Relaxed structures: In0.8125Ga0.1875As/AlAs0.375Sb0.625 on InAs(001)

Each layer is strained to the substrate's lattice, and an alloy is one quasirandom cell.

A superlattice of the two layers (Al24As35Ga5In19Sb13), relaxed in r2SCAN:
96
Lattice="8.6069 0 0 0 8.6069 0 0 0 35.3228" pbc="T T T"
Ga 4.295 4.311 0.627
In 4.297 8.594 0.625
In 0.002 0.049 0.733
In 0.004 4.254 0.676
As 2.264 4.292 2.059
As 6.343 4.385 2.098
As 2.189 0.015 2.192
As 6.412 8.518 2.226
In 6.395 2.186 3.622
In 2.189 6.415 3.623
Ga 6.411 6.415 3.599
In 2.216 2.195 3.654
As 8.502 6.439 4.988
As 8.602 2.158 5.075
As 4.402 6.356 5.112
As 4.315 2.249 5.234
Ga 4.329 4.327 6.587
In 8.589 4.321 6.569
In 4.323 8.578 6.6
In 8.585 8.583 6.576
As 2.253 4.321 7.988
As 6.36 4.306 8.013
As 6.449 0 8.137
As 2.158 8.598 8.109
In 2.198 2.197 9.605
In 6.418 2.196 9.6
In 2.197 6.417 9.601
In 6.415 6.414 9.596
As 8.594 2.172 11.088
As 8.601 6.434 11.054
As 4.329 2.255 11.22
As 4.315 6.356 11.194
Ga 4.334 4.324 12.638
In 8.575 4.324 12.616
In 4.339 8.593 12.634
In 8.568 8.584 12.58
As 2.245 4.311 13.982
As 6.366 4.398 14.134
As 2.135 8.603 14.056
As 6.468 8.506 14.21
In 2.152 2.174 15.517
In 2.169 6.436 15.539
In 6.451 2.167 15.617
Ga 6.434 6.435 15.626
As 8.557 6.434 17.027
As 0.046 2.169 17.113
As 4.254 2.152 17.099
As 4.353 6.456 17.06
Al 4.21 0.011 18.373
Al 0.098 4.321 18.4
Al 4.211 4.297 18.375
Al 0.098 8.588 18.369
Sb 6.45 0.013 19.817
As 2.168 4.311 19.812
Sb 6.444 4.29 19.829
As 2.161 8.599 19.801
Al 2.16 2.151 21.186
Al 2.229 6.456 21.158
Al 6.348 6.458 21.326
Al 6.453 2.15 21.376
As 4.263 2.15 22.621
As 0.041 2.152 22.624
As 4.25 6.457 22.648
Sb 0.026 6.457 22.701
Al 4.279 0.011 23.978
Al 4.279 4.292 23.979
Al 0.016 0.141 24.097
Al 0.015 4.165 24.097
Sb 2.188 0.044 25.602
Sb 6.414 0.043 25.6
Sb 2.186 4.26 25.607
Sb 6.415 4.261 25.604
Al 2.154 6.459 27.085
Al 6.455 6.458 27.134
Al 2.269 2.149 27.208
Al 6.324 2.149 27.248
Sb 0.027 2.141 28.674
As 4.263 2.15 28.676
Sb 0.038 6.466 28.686
Sb 4.271 6.457 28.674
Al 4.197 0.121 30.125
Al 4.199 4.183 30.118
Al 0.129 4.293 30.228
Al 0.124 0.011 30.271
Sb 6.404 0.043 31.632
As 2.203 4.259 31.624
Sb 6.43 4.26 31.591
As 2.222 0.043 31.657
Al 2.296 6.437 32.928
Al 2.185 2.169 33.079
Al 6.292 6.435 33.08
Al 6.447 2.171 33.216
Sb 0.028 6.471 34.336
As 0.03 2.139 34.431
As 4.294 2.246 34.506
As 4.255 6.358 34.472
